Relaxed point defects in InGaTeO6 (P-31c)

Each is one defect in a periodic cell, named by the atoms that it adds and removes. Nearby atoms may have rearranged, and its site needn't be the most stable one. Unless it was free, the lattice is the bulk crystal's, which may come from another functional.

One O vacancy (Ga8In8O47Te8, charge +2), loosely relaxed in r2SCAN:
71
Lattice="-5.0809 -8.8003 0 5.0809 -8.8003 0 2.5404 -4.4002 9.194" pbc="T T T"
In 2.473 -13.236 0.035
In 5.027 -8.732 0.026
In 2.565 -4.47 0.037
In 0.105 -8.755 0.067
O 1.611 -11.657 1.241
O -0.849 -10.41 1.192
O 4.243 -10.384 1.223
O -3.296 -8.782 1.228
O -0.935 -7.259 1.242
O -0.719 -4.406 1.183
O 1.621 -2.885 1.156
O 1.644 -14.821 1.261
O -0.712 -13.193 1.265
O 1.874 -8.769 1.275
O 4.148 -7.225 1.299
O 1.692 -6.016 1.288
Ga -2.509 -10.303 2.219
Te 0.023 -2.986 2.221
Te 0.014 -11.74 2.298
Ga 2.568 -10.289 2.297
Te -2.542 -7.361 2.297
Ga -0.004 -5.9 2.302
Ga 0.011 -14.671 2.361
Te 2.563 -7.344 2.364
O -1.594 -11.662 3.334
O 3.525 -11.657 3.316
O 0.887 -10.386 3.346
O -1.817 -8.802 3.328
O 0.732 -4.398 3.315
O 0.96 -1.712 3.296
O 0.94 -16.094 3.392
O 3.404 -14.806 3.353
O 0.742 -13.163 3.375
O 3.307 -8.794 3.399
O 0.944 -7.264 3.381
O 3.45 -6.041 3.489
In 5.195 -9.013 4.42
In 2.559 -13.172 4.546
In -0.004 -8.799 4.573
In 2.506 -4.384 4.581
O 1.76 -17.641 5.816
O 1.511 -14.748 5.816
O 4.341 -13.213 5.81
O -3.422 -11.613 5.831
O 1.674 -11.584 5.828
O -0.959 -10.323 5.817
O 4.169 -10.331 5.797
O 1.846 -8.76 5.835
O -0.899 -7.2 5.821
O -0.718 -13.233 5.877
O 1.602 -5.964 5.897
Ga 2.517 -16.146 6.837
Te 2.521 -19.064 6.886
Te 5.019 -14.64 6.888
Ga 5.076 -11.724 6.884
Ga 0.012 -11.614 6.881
Te 2.571 -10.228 6.858
Te 0.095 -14.477 7.054
Ga 2.354 -7.336 7.079
O 0.783 -16.042 7.848
O 3.223 -17.62 7.932
O -1.589 -14.783 7.872
O 3.386 -14.708 7.899
O -1.656 -11.601 7.94
O 3.43 -11.554 7.944
O 0.962 -10.265 7.92
O 3.36 -8.766 7.857
O 0.936 -19.166 7.955
O 5.768 -13.227 7.957
O 0.775 -13.09 8.05
O 0.748 -7.182 8.024

One O vacancy (Ga8In8O47Te8, charge +1, atomic moments summing to 0.8 μB), loosely relaxed in r2SCAN:
71
Lattice="-5.0809 -8.8003 0 5.0809 -8.8003 0 2.5404 -4.4002 9.194" pbc="T T T"
In -0.022 -17.551 0.005
In -2.489 -13.227 0.013
In 2.474 -13.243 0.025
In 0.015 -8.785 0.001
O 1.609 -11.664 1.247
O -0.851 -10.411 1.209
O 4.233 -10.381 1.24
O -3.281 -8.776 1.242
O -0.94 -7.265 1.226
O -0.725 -4.397 1.187
O 1.616 -2.883 1.184
O 1.645 -14.82 1.266
O -0.709 -13.194 1.273
O 1.835 -8.767 1.261
O 4.153 -7.244 1.286
O 1.7 -5.995 1.268
Ga -2.512 -10.298 2.23
Te 0.015 -2.979 2.237
Te 0.014 -11.74 2.307
Ga 2.557 -10.284 2.287
Te -2.534 -7.357 2.304
Te 2.553 -7.346 2.333
Ga 0.004 -5.896 2.278
Ga 0.006 -14.677 2.358
O 3.422 -14.801 3.339
O -1.598 -11.655 3.335
O 3.513 -11.66 3.327
O -1.807 -8.794 3.338
O 0.729 -4.396 3.321
O 0.944 -1.69 3.309
O 0.939 -16.091 3.391
O 0.745 -13.167 3.372
O 0.889 -10.385 3.352
O 3.294 -8.789 3.387
O 0.942 -7.257 3.367
O 3.439 -6.044 3.461
In 5.179 -8.985 4.448
In 2.562 -13.184 4.573
In 0.008 -8.791 4.591
In 2.508 -4.38 4.586
O 1.773 -17.63 5.82
O 1.622 -14.723 5.805
O -0.765 -13.169 5.816
O 4.363 -13.208 5.817
O -3.425 -11.597 5.832
O 1.678 -11.566 5.816
O -0.939 -10.317 5.831
O 4.166 -10.317 5.814
O -0.88 -7.199 5.833
O 1.85 -8.743 5.861
O 1.611 -5.963 5.9
Te 2.537 -19.056 6.886
Ga 2.519 -16.118 6.863
Te -0.005 -14.618 6.881
Te 5.036 -14.639 6.897
Ga 0.011 -11.691 6.88
Ga 5.081 -11.716 6.898
Te 2.557 -10.226 6.868
Ga 2.385 -7.307 7.117
O 3.239 -17.616 7.936
O 0.856 -16.033 7.918
O 3.427 -14.713 7.926
O 0.714 -13.218 7.931
O -1.656 -11.587 7.948
O 3.416 -11.566 7.94
O 0.954 -10.302 7.931
O 3.35 -8.777 7.886
O 0.947 -19.16 7.956
O -1.646 -14.748 7.97
O 5.778 -13.22 7.96
O 0.755 -7.188 8.032

One Ga vacancy (Ga7In8O48Te8, charge -3), loosely relaxed in r2SCAN:
71
Lattice="-5.0809 -8.8003 0 5.0809 -8.8003 0 2.5404 -4.4002 9.194" pbc="T T T"
In -0.016 -17.57 0.053
In -2.503 -13.209 0.054
In 2.519 -13.228 0.055
In 0 -8.797 0.095
O -0.75 -13.117 1.145
O 4.113 -7.296 1.145
O 1.719 -14.785 1.151
O 1.623 -11.655 1.238
O 4.192 -10.404 1.238
O -3.284 -8.775 1.237
O 1.663 -5.969 1.237
O -0.706 -4.366 1.238
O 1.595 -2.832 1.239
O -0.85 -10.404 1.266
O 1.814 -8.736 1.265
O -0.964 -7.26 1.264
Te 0.003 -11.884 2.297
Ga -2.497 -10.241 2.297
Ga 2.497 -10.243 2.299
Te -2.67 -7.258 2.298
Te 2.67 -7.261 2.298
Ga -0.001 -5.917 2.298
Te 0 -2.933 2.298
O 0.852 -10.405 3.333
O -1.814 -8.734 3.33
O 0.964 -7.26 3.332
O 0.964 -16.093 3.447
O 3.418 -14.77 3.359
O 0.755 -13.118 3.447
O -1.621 -11.658 3.355
O 3.487 -11.629 3.359
O 5.967 -10.403 3.357
O 3.283 -8.777 3.359
O 3.36 -5.989 3.448
O 0.707 -4.367 3.358
In 0.012 -17.564 4.542
In -2.521 -13.23 4.542
In 2.506 -13.205 4.541
In 0.003 -8.801 4.499
O 1.809 -17.648 5.839
O 4.33 -13.243 5.833
O -3.404 -11.635 5.826
O 1.683 -11.607 5.847
O -0.926 -10.345 5.826
O 4.155 -10.339 5.833
O 1.811 -8.831 5.843
O -0.877 -7.223 5.834
O -0.878 -16.018 5.873
O 1.609 -14.741 5.867
O -0.735 -13.229 5.865
O 1.589 -5.953 5.853
Te 2.547 -19.075 6.885
Ga 2.53 -16.141 6.895
Te -0.002 -14.659 6.903
Te 5.065 -14.676 6.894
Ga 0.015 -11.726 6.894
Ga 5.084 -11.743 6.882
Te 2.553 -10.261 6.894
Ga 2.534 -7.326 6.907
O 0.932 -19.152 7.915
O 3.283 -17.638 7.92
O 0.864 -16.011 7.95
O 5.801 -13.248 7.935
O -1.661 -11.623 7.924
O 3.419 -11.618 7.947
O 0.952 -10.34 7.942
O -1.615 -14.731 7.963
O 3.468 -14.75 7.954
O 0.742 -13.231 7.961
O 3.285 -8.834 7.956
O 0.859 -7.229 7.956

One Ga vacancy (Ga7In8O48Te8, charge -2, atomic moments summing to 0.9 μB), loosely relaxed in r2SCAN:
71
Lattice="-5.0809 -8.8003 0 5.0809 -8.8003 0 2.5404 -4.4002 9.194" pbc="T T T"
In -2.522 -13.206 0.037
In 2.534 -13.21 0.035
In 5.07 -8.786 0.037
In 0.001 -8.797 0.068
O 1.715 -14.774 1.179
O -0.754 -13.137 1.161
O 1.617 -11.659 1.237
O 4.193 -10.404 1.238
O -3.284 -8.766 1.242
O 4.124 -7.302 1.164
O 1.666 -5.972 1.237
O -0.709 -4.368 1.239
O 1.597 -2.831 1.239
O -0.855 -10.402 1.255
O 1.813 -8.736 1.263
O -0.968 -7.258 1.26
Te -0.005 -11.854 2.284
Ga -2.505 -10.247 2.297
Ga 2.506 -10.246 2.297
Te -2.644 -7.277 2.308
Te 2.649 -7.269 2.299
Ga 0.001 -5.907 2.299
Te 0.001 -2.933 2.298
O 0.851 -10.411 3.334
O -1.815 -8.739 3.34
O 0.961 -7.262 3.334
O 0.953 -16.092 3.432
O 3.414 -14.772 3.359
O 0.765 -13.131 3.417
O -1.613 -11.662 3.353
O 3.484 -11.63 3.357
O 5.968 -10.401 3.357
O 3.283 -8.771 3.358
O 3.364 -5.979 3.432
O 0.708 -4.367 3.359
In 0.003 -8.801 4.528
In 0.004 -17.584 4.561
In 2.529 -13.201 4.562
In 2.549 -4.417 4.558
O 1.809 -17.646 5.842
O 4.339 -13.239 5.838
O -3.404 -11.629 5.836
O 1.678 -11.609 5.844
O -0.931 -10.345 5.833
O 4.152 -10.346 5.838
O 1.81 -8.835 5.839
O -0.877 -7.221 5.835
O 1.591 -5.952 5.847
O -0.878 -16.017 5.858
O 1.61 -14.746 5.853
O -0.728 -13.228 5.851
Te 2.545 -19.071 6.894
Ga 2.533 -16.139 6.895
Te 0 -14.662 6.895
Te 5.069 -14.675 6.894
Ga 0.011 -11.728 6.894
Ga 5.084 -11.74 6.892
Te 2.549 -10.262 6.895
Ga 2.537 -7.328 6.897
O 0.933 -19.153 7.931
O 3.278 -17.634 7.934
O 0.865 -16.011 7.947
O 5.802 -13.247 7.942
O -1.658 -11.617 7.938
O 0.947 -10.343 7.945
O -1.611 -14.734 7.953
O 3.471 -14.749 7.953
O 0.739 -13.234 7.955
O 3.416 -11.616 7.951
O 3.278 -8.832 7.952
O 0.866 -7.224 7.951

One Te vacancy (Ga8In8O48Te7, charge -6), loosely relaxed in r2SCAN:
71
Lattice="-5.0809 -8.8003 0 5.0809 -8.8003 0 2.5404 -4.4002 9.194" pbc="T T T"
In 0.04 -17.597 0.11
In 2.535 -13.233 0.085
In -0.025 -8.773 0.087
In 2.538 -4.407 0.079
O 1.612 -14.697 1.01
O -0.828 -7.251 1.029
O -3.32 -8.863 1.051
O -0.752 -13.158 1.224
O 1.569 -11.61 1.239
O 4.184 -10.442 1.244
O 1.862 -8.754 1.241
O 1.682 -5.972 1.222
O -0.724 -4.37 1.248
O 1.6 -2.887 1.215
O -0.88 -10.39 1.257
O 4.138 -7.239 1.252
Ga 0.384 -14.882 2.283
Te -0.06 -11.768 2.3
Ga 2.538 -10.271 2.3
Ga -2.531 -9.827 2.316
Te 2.539 -7.264 2.3
Ga -0.38 -6.088 2.299
Te 0.059 -2.973 2.298
O 0.724 -13.169 3.342
O 5.964 -10.401 3.345
O -1.61 -11.676 3.375
O 3.513 -11.614 3.359
O 0.893 -10.438 3.361
O 3.213 -8.758 3.354
O 0.937 -7.244 3.35
O 3.385 -5.971 3.381
O 0.752 -4.36 3.376
O 0.827 -16.044 3.551
O 3.475 -14.695 3.574
O -1.762 -8.859 3.594
In 0.026 -17.572 4.487
In 2.553 -13.238 4.511
In -0.028 -8.79 4.513
In 2.535 -4.402 4.519
O -0.747 -13.252 5.831
O -3.415 -11.606 5.832
O 1.69 -11.645 5.813
O 4.167 -10.318 5.805
O 1.802 -8.836 5.814
O 1.763 -17.652 5.889
O 1.592 -14.745 5.891
O 4.383 -13.212 5.901
O -0.911 -10.377 5.88
O -0.85 -7.209 5.918
O 4.173 -7.239 5.868
O 1.588 -5.95 5.861
Te 2.556 -19.062 6.894
Ga 2.528 -16.128 6.867
Te -0.034 -14.689 6.895
Te 5.081 -14.649 6.94
Ga 0.001 -11.75 6.926
Ga 5.109 -11.72 6.897
Te 2.558 -10.279 6.852
Ga 2.523 -7.345 6.896
O 3.261 -17.606 7.911
O 0.729 -13.253 7.902
O -1.701 -11.65 7.904
O 3.453 -11.601 7.893
O 0.956 -10.335 7.876
O 3.265 -8.853 7.93
O 3.441 -5.969 7.922
O 0.946 -19.158 7.959
O 0.854 -16.024 7.96
O 3.464 -14.717 7.979
O 5.851 -13.236 7.989
O 0.872 -7.224 7.978

One Te vacancy (Ga8In8O48Te7, charge -5, atomic moments summing to 0.8 μB), loosely relaxed in r2SCAN:
71
Lattice="-5.0809 -8.8003 0 5.0809 -8.8003 0 2.5404 -4.4002 9.194" pbc="T T T"
In 0.021 -17.599 0.093
In 2.536 -13.225 0.072
In -0.017 -8.782 0.078
In 2.537 -4.404 0.073
O -0.826 -7.26 1.049
O 1.658 -14.692 1.076
O -3.346 -8.849 1.103
O -0.742 -13.173 1.233
O 1.571 -11.614 1.24
O -0.885 -10.4 1.245
O 4.189 -10.438 1.246
O 1.859 -8.755 1.241
O 4.133 -7.231 1.238
O 1.668 -5.971 1.23
O -0.715 -4.368 1.242
O 1.613 -2.867 1.229
Ga 0.326 -14.845 2.275
Te -0.051 -11.765 2.3
Ga 2.539 -10.269 2.3
Ga -2.529 -9.894 2.326
Te 2.538 -7.271 2.299
Ga -0.338 -6.065 2.297
Te 0.055 -2.97 2.3
O 0.714 -13.169 3.356
O -1.617 -11.661 3.366
O 3.511 -11.615 3.359
O 0.891 -10.435 3.36
O 5.967 -10.409 3.361
O 3.22 -8.756 3.353
O 0.942 -7.238 3.356
O 3.406 -5.972 3.37
O 0.746 -4.373 3.368
O 0.843 -16.085 3.48
O -1.734 -8.828 3.534
O 3.472 -14.683 3.554
In 0.016 -17.582 4.503
In 2.548 -13.223 4.522
In -0.022 -8.793 4.527
In 2.536 -4.404 4.525
O -0.753 -13.248 5.84
O -3.411 -11.615 5.84
O 1.685 -11.644 5.823
O 4.162 -10.325 5.808
O 1.802 -8.838 5.818
O 1.782 -17.653 5.868
O 1.581 -14.754 5.869
O 4.377 -13.214 5.892
O -0.918 -10.376 5.872
O -0.855 -7.208 5.906
O 4.175 -7.233 5.856
O 1.591 -5.948 5.86
Te 2.552 -19.063 6.895
Ga 2.528 -16.13 6.866
Te -0.034 -14.688 6.895
Te 5.08 -14.65 6.932
Ga -0.001 -11.749 6.927
Ga 5.104 -11.721 6.897
Te 2.556 -10.277 6.86
Ga 2.523 -7.345 6.895
O 3.259 -17.612 7.92
O 0.721 -13.258 7.918
O -1.693 -11.632 7.926
O 3.448 -11.603 7.902
O 0.953 -10.338 7.887
O 3.267 -8.849 7.932
O 3.446 -5.971 7.933
O 0.94 -19.15 7.953
O 0.854 -16.03 7.951
O 3.46 -14.721 7.969
O 5.842 -13.236 7.985
O 0.869 -7.222 7.974

One In vacancy (Ga8In7O48Te8, charge -3), loosely relaxed in r2SCAN:
71
Lattice="-5.0809 -8.8003 0 5.0809 -8.8003 0 2.5404 -4.4002 9.194" pbc="T T T"
In 0 -8.804 0
In -2.54 -4.405 0
O -0.729 -13.151 1.244
O 1.59 -11.664 1.245
O -0.862 -10.395 1.245
O -0.902 -7.244 1.242
O 1.643 -5.969 1.246
O -0.739 -4.401 1.248
O 1.691 -14.757 1.266
O 4.16 -10.468 1.261
O -3.181 -8.774 1.252
O 1.77 -8.759 1.272
O 4.105 -7.174 1.262
O 1.616 -2.895 1.27
Ga -0.009 -14.693 2.278
Te -0.002 -11.734 2.31
Ga -2.561 -10.254 2.273
Ga 2.565 -10.266 2.275
Te -2.538 -7.37 2.268
Te 2.567 -7.32 2.281
Ga 0.001 -5.87 2.318
Te -0.027 -2.927 2.282
O 0.954 -16.043 3.364
O 3.413 -14.819 3.353
O 0.718 -13.175 3.356
O 3.454 -11.688 3.39
O -1.606 -11.643 3.357
O 0.886 -10.394 3.357
O 5.958 -10.406 3.37
O -1.773 -8.764 3.384
O 3.254 -8.766 3.37
O 0.956 -7.239 3.361
O 3.391 -5.95 3.391
O 0.711 -4.357 3.362
In 0.014 -17.611 4.568
In 2.529 -13.231 4.596
In 0.012 -8.778 4.597
In 2.526 -4.398 4.624
O 1.829 -17.651 5.831
O -0.851 -16.057 5.802
O 1.585 -14.769 5.832
O -0.715 -13.244 5.823
O 4.313 -13.244 5.809
O -3.417 -11.603 5.824
O 1.654 -11.614 5.836
O 4.147 -10.365 5.836
O -0.913 -10.321 5.803
O 1.822 -8.834 5.837
O -0.872 -7.19 5.839
O 1.588 -5.966 5.83
Te 2.568 -19.08 6.911
Ga 2.54 -16.139 6.875
Te -0.026 -14.689 6.912
Te 5.078 -14.64 6.923
Ga 5.099 -11.756 6.918
Ga -0.024 -11.743 6.919
Te 2.543 -10.275 6.883
Ga 2.549 -7.317 6.917
O 0.925 -19.115 7.923
O 3.28 -17.607 7.945
O 0.898 -16.04 7.946
O -1.563 -14.836 7.932
O 0.771 -13.249 7.921
O 5.72 -13.234 7.941
O 3.402 -11.614 7.948
O -1.619 -11.539 7.932
O 0.951 -10.345 7.948
O 3.27 -8.858 7.948
O 0.849 -7.251 7.928
O 3.443 -14.765 7.952
In 5.081 -8.804 9.193

One In vacancy (Ga8In7O48Te8, charge -2, atomic moments summing to 0.9 μB), loosely relaxed in r2SCAN:
71
Lattice="-5.0809 -8.8003 0 5.0809 -8.8003 0 2.5404 -4.4002 9.194" pbc="T T T"
In -0.001 -8.804 -0.001
In -2.541 -4.405 -0.001
In 2.541 -4.404 -0.001
O -0.729 -13.154 1.242
O 1.593 -11.667 1.244
O -0.861 -10.397 1.244
O -0.907 -7.248 1.242
O 1.643 -5.971 1.243
O -0.738 -4.398 1.246
O 1.687 -14.768 1.253
O 4.173 -10.454 1.266
O -3.193 -8.778 1.26
O 1.777 -8.763 1.261
O 4.113 -7.188 1.255
O 1.613 -2.891 1.268
Ga -0.006 -14.688 2.273
Te -0.001 -11.738 2.308
Ga -2.55 -10.262 2.275
Ga 2.552 -10.272 2.274
Te -2.535 -7.364 2.274
Te 2.56 -7.32 2.275
Ga -0.001 -5.874 2.316
Te -0.02 -2.944 2.287
O 0.947 -16.049 3.355
O 3.41 -14.813 3.353
O 0.719 -13.177 3.359
O 3.461 -11.681 3.384
O -1.606 -11.649 3.357
O 0.884 -10.396 3.356
O 5.954 -10.401 3.365
O -1.781 -8.767 3.383
O 3.266 -8.77 3.353
O 0.958 -7.245 3.361
O 3.397 -5.962 3.383
O 0.716 -4.365 3.365
In 0.008 -17.603 4.58
In 2.53 -13.222 4.597
In 0.01 -8.786 4.597
In 2.534 -4.406 4.615
O 1.824 -17.644 5.829
O -0.856 -16.047 5.809
O 1.584 -14.765 5.831
O -0.724 -13.24 5.839
O 4.321 -13.242 5.811
O -3.415 -11.607 5.827
O 1.656 -11.613 5.837
O 4.147 -10.36 5.836
O -0.921 -10.327 5.807
O 1.822 -8.832 5.834
O -0.868 -7.196 5.842
O 1.593 -5.96 5.84
Te 2.561 -19.066 6.907
Ga 2.542 -16.135 6.878
Te -0.02 -14.688 6.916
Te 5.075 -14.644 6.92
Ga -0.014 -11.737 6.918
Ga 5.091 -11.746 6.918
Te 2.541 -10.271 6.885
Ga 2.547 -7.321 6.92
O 0.928 -19.118 7.927
O 3.278 -17.61 7.947
O 0.897 -16.037 7.95
O -1.569 -14.823 7.935
O 0.763 -13.246 7.93
O 5.735 -13.229 7.936
O -1.631 -11.554 7.925
O 3.401 -11.612 7.949
O 0.947 -10.342 7.948
O 0.855 -7.239 7.943
O 3.447 -14.76 7.951
O 3.269 -8.855 7.951

One interstitial O atom (Ga8In8O49Te8, charge -2), loosely relaxed in r2SCAN:
73
Lattice="-5.0809 -8.8003 0 5.0809 -8.8003 0 2.5404 -4.4002 9.194" pbc="T T T"
In -5.036 -8.788 0.024
In 2.547 -4.41 0.009
O -0.687 -13.19 1.22
O 1.659 -11.716 1.216
O 4.25 -10.412 1.228
O 1.818 -8.752 1.245
O 4.163 -7.227 1.233
O 1.733 -14.829 1.313
O -0.834 -10.369 1.251
O -3.232 -8.77 1.317
O 1.667 -5.988 1.29
O -0.709 -4.398 1.309
O 1.631 -2.854 1.263
O -0.848 -7.37 1.524
Ga 2.564 -10.288 2.241
Ga 0.04 -14.682 2.31
Te 0.046 -11.748 2.259
Te 2.564 -7.339 2.317
Te 0.027 -2.944 2.317
Ga -2.495 -10.274 2.355
Te -2.513 -7.365 2.434
Ga 0.021 -5.883 2.419
O 3.368 -8.795 3.248
O -1.577 -11.718 3.288
O 0.918 -10.411 3.344
O 0.926 -16.071 3.422
O 0.749 -13.168 3.361
O 3.501 -11.634 3.369
O 5.967 -10.399 3.381
O 1.015 -7.27 3.445
O 3.448 -5.986 3.367
O 0.77 -4.358 3.401
O 3.418 -14.773 3.461
O -1.812 -8.807 3.494
In -2.478 -13.163 4.65
In 2.547 -13.153 4.643
In 4.984 -8.841 4.677
In 0.125 -8.889 4.804
O -1.22 -10.568 5.615
O 2.284 -8.734 5.612
O -0.801 -15.929 5.847
O 1.737 -17.609 5.878
O 1.65 -14.708 5.893
O 4.358 -13.26 5.862
O -0.69 -13.19 5.885
O 6.665 -11.659 5.877
O 1.666 -11.615 5.88
O 4.138 -10.38 5.905
O -0.859 -7.199 5.878
O 1.62 -5.91 5.859
Te 2.489 -19.079 6.865
Ga 2.554 -16.127 6.934
Te 5.099 -14.66 6.94
Te 0.037 -14.619 6.931
Ga 5.05 -11.741 6.921
O 0.497 -9.542 6.856
Ga 2.592 -7.297 6.862
Ga 0.024 -11.596 6.979
Te 2.454 -10.213 6.964
O 3.238 -17.662 7.944
O 0.935 -19.154 7.983
O 0.884 -15.998 7.986
O -1.58 -14.721 7.969
O 3.492 -14.734 7.998
O 0.715 -13.23 8.009
O 5.839 -13.236 7.992
O -1.655 -11.566 7.982
O 3.499 -11.615 7.954
O 3.251 -8.786 8.008
O 0.943 -7.171 7.98
O 1.303 -10.819 8.488
In 0.118 -8.981 9.041
In 2.523 -13.062 9.187

One interstitial O atom (Ga8In8O49Te8, charge -1, atomic moments summing to 0.9 μB), loosely relaxed in r2SCAN:
73
Lattice="-5.0809 -8.8003 0 5.0809 -8.8003 0 2.5404 -4.4002 9.194" pbc="T T T"
In -2.526 -13.205 0.018
In -5.047 -8.798 0.023
In 0.015 -8.762 0.006
O -0.688 -13.185 1.241
O 1.646 -11.687 1.24
O 4.244 -10.406 1.245
O 1.831 -8.763 1.247
O 4.166 -7.233 1.237
O 1.719 -14.81 1.304
O -0.838 -10.388 1.255
O -3.235 -8.769 1.295
O 1.676 -5.984 1.28
O -0.71 -4.386 1.298
O 1.629 -2.854 1.264
O -0.862 -7.332 1.412
Ga 0.036 -14.684 2.318
Te 0.036 -11.748 2.29
Ga -2.5 -10.272 2.341
Ga 2.567 -10.278 2.276
Te 2.566 -7.338 2.313
Te 0.026 -2.941 2.321
Te -2.507 -7.358 2.39
Ga 0.026 -5.88 2.384
O -1.582 -11.698 3.32
O 3.357 -8.784 3.278
O 0.947 -16.069 3.405
O 3.433 -14.786 3.432
O 0.753 -13.169 3.374
O 3.501 -11.64 3.378
O 0.912 -10.409 3.36
O 5.977 -10.397 3.381
O -1.785 -8.793 3.443
O 0.995 -7.269 3.41
O 3.446 -5.991 3.371
O 0.762 -4.361 3.394
In -2.495 -13.176 4.632
In 2.55 -13.17 4.635
In 5.033 -8.831 4.647
In 0.103 -8.865 4.741
O 2.164 -8.748 5.617
O -1.12 -10.505 5.677
O 1.773 -17.621 5.862
O -0.816 -15.971 5.852
O 1.647 -14.731 5.877
O -0.696 -13.221 5.87
O 4.351 -13.25 5.866
O 1.651 -11.596 5.894
O 4.14 -10.362 5.895
O -0.832 -7.229 5.885
O 1.62 -5.912 5.851
O 1.615 -2.841 5.871
Te 2.507 -19.075 6.882
Ga 2.561 -16.138 6.921
Te 5.107 -14.655 6.931
Te 0.034 -14.65 6.923
Ga 0 -11.68 6.944
Ga 5.056 -11.729 6.923
Te 2.49 -10.213 6.945
Ga 2.576 -7.3 6.866
O 0.577 -9.547 7.065
O 0.935 -19.148 7.977
O 3.245 -17.657 7.956
O 0.892 -16.013 7.979
O 3.499 -14.752 7.984
O -1.578 -14.733 7.965
O 0.738 -13.249 7.989
O 5.828 -13.22 7.983
O -1.652 -11.583 7.974
O 3.455 -11.607 7.962
O 3.24 -8.796 8
O 0.943 -7.143 7.994
O 1.203 -10.79 8.492
In 0.063 -8.871 9.147

One interstitial Ga atom (Ga9In8O48Te8, charge +3), loosely relaxed in r2SCAN:
73
Lattice="-5.0809 -8.8003 0 5.0809 -8.8003 0 2.5404 -4.4002 9.194" pbc="T T T"
In -2.349 -13.129 0.011
In 2.384 -13.096 0.004
In 0.015 -9.032 0.009
In -0.003 -0.027 0.013
Ga 0.015 -5.887 0.155
O 1.719 -14.776 1.237
O 4.202 -10.459 1.222
O -3.227 -8.774 1.205
O 4.122 -7.235 1.22
O -0.665 -13.179 1.28
O 1.58 -11.614 1.276
O -0.895 -10.46 1.274
O 1.799 -8.762 1.252
O -0.817 -7.247 1.267
O 1.592 -5.932 1.295
O -0.734 -4.5 1.291
O 1.608 -2.921 1.259
Ga 0.009 -14.683 2.307
Ga -2.54 -10.289 2.305
Ga 2.554 -10.287 2.314
Te 2.566 -7.373 2.319
Te -2.544 -7.35 2.277
Te 0.017 -2.942 2.32
Te 0.009 -11.749 2.374
Ga 0.032 -5.886 2.829
O 0.942 -16.063 3.319
O 3.477 -11.723 3.329
O 5.962 -10.381 3.334
O -1.786 -8.764 3.308
O 3.318 -8.8 3.34
O 3.394 -5.993 3.341
O 3.374 -14.853 3.439
O 0.734 -13.195 3.391
O -1.598 -11.647 3.406
O 0.892 -10.386 3.392
O 1.007 -7.324 3.456
O 0.743 -4.307 3.481
In 0.056 -17.58 4.579
In 2.513 -13.239 4.619
In -0.058 -8.867 4.619
In -2.468 -13.196 4.658
O 1.848 -17.677 5.81
O 1.595 -14.783 5.826
O 1.609 -11.634 5.802
O 4.193 -10.417 5.768
O 1.838 -8.798 5.788
O -0.84 -7.227 5.818
O -0.866 -16.075 5.897
O -0.705 -13.251 5.888
O 4.306 -13.239 5.903
O -3.397 -11.641 5.873
O -0.887 -10.372 5.929
O 1.62 -5.943 5.861
Te 2.559 -10.278 6.658
Ga 2.557 -16.16 6.826
Te 2.541 -19.093 6.914
Te 0.018 -14.691 6.913
Te 5.096 -14.689 6.904
Ga 5.114 -11.769 6.929
Ga 2.552 -7.32 6.931
Ga -0.008 -11.767 6.988
O 0.909 -19.151 7.951
O 3.214 -17.64 7.959
O 0.937 -15.999 7.958
O -1.573 -14.789 7.994
O 3.509 -14.848 7.957
O 0.781 -13.252 7.967
O 5.788 -13.263 7.993
O -1.662 -11.614 8.011
O 3.332 -11.564 7.997
O 1.057 -10.309 8.01
O 3.277 -8.97 8.001
O 0.893 -7.258 7.954

One interstitial Ga atom (Ga9In8O48Te8, charge +1), loosely relaxed in r2SCAN:
73
Lattice="-5.0809 -8.8003 0 5.0809 -8.8003 0 2.5404 -4.4002 9.194" pbc="T T T"
O 4.207 -10.435 1.206
O -3.243 -8.742 1.189
O 4.105 -7.223 1.207
O 1.652 -14.753 1.25
O -0.72 -13.148 1.254
O 1.576 -11.628 1.253
O -0.885 -10.413 1.252
O 1.809 -8.784 1.266
O -0.851 -7.19 1.25
O 1.569 -5.94 1.269
O -0.701 -4.478 1.273
O 1.627 -2.865 1.268
Te -2.548 -7.309 2.238
Ga -0.031 -14.666 2.284
Te -0.005 -11.732 2.348
Ga -2.541 -10.257 2.282
Ga 2.557 -10.278 2.291
Te 2.53 -7.35 2.291
Te 0.024 -2.932 2.292
Ga 0.015 -5.847 2.68
O 0.937 -16.042 3.307
O 0.702 -13.191 3.348
O 3.469 -11.713 3.295
O 5.967 -10.36 3.303
O 3.317 -8.771 3.316
O -1.805 -8.731 3.29
O 3.376 -5.98 3.33
O 3.376 -14.821 3.409
O -1.603 -11.622 3.389
O 0.877 -10.361 3.351
O 0.963 -7.271 3.405
O 0.734 -4.303 3.457
In 0.073 -17.556 4.559
In 2.496 -13.256 4.592
In -0.079 -8.809 4.592
In -2.495 -13.18 4.656
O 1.495 -11.718 5.637
O 4.329 -10.426 5.608
O 1.787 -8.64 5.635
O 1.855 -17.651 5.796
O 1.575 -14.778 5.81
O -0.868 -7.189 5.803
O -0.87 -16.049 5.889
O -0.741 -13.22 5.885
O 4.296 -13.225 5.895
O -3.411 -11.643 5.876
O -0.905 -10.337 5.907
O 1.631 -5.92 5.869
Te 2.551 -10.255 6.376
Ga 2.545 -16.138 6.828
Te 2.523 -19.089 6.895
Te -0.009 -14.652 6.898
Te 5.106 -14.666 6.885
Ga 0.024 -11.702 7.007
Ga 5.043 -11.733 6.972
Ga 2.557 -7.353 6.977
O 0.906 -19.123 7.937
O 3.179 -17.624 7.949
O 0.934 -15.951 7.946
O 3.515 -14.845 7.946
O 0.772 -13.235 7.948
O 0.87 -7.239 7.942
O -1.583 -14.748 7.989
O 5.796 -13.252 7.982
O -1.682 -11.6 7.993
O 3.342 -8.805 8.141
O 3.415 -11.697 8.16
O 0.877 -10.296 8.153
Ga 2.547 -10.271 9.142
In 0.124 -17.489 9.168
In 4.923 -17.532 9.166
In 2.589 -13.375 9.17
In 7.607 -13.203 9.179
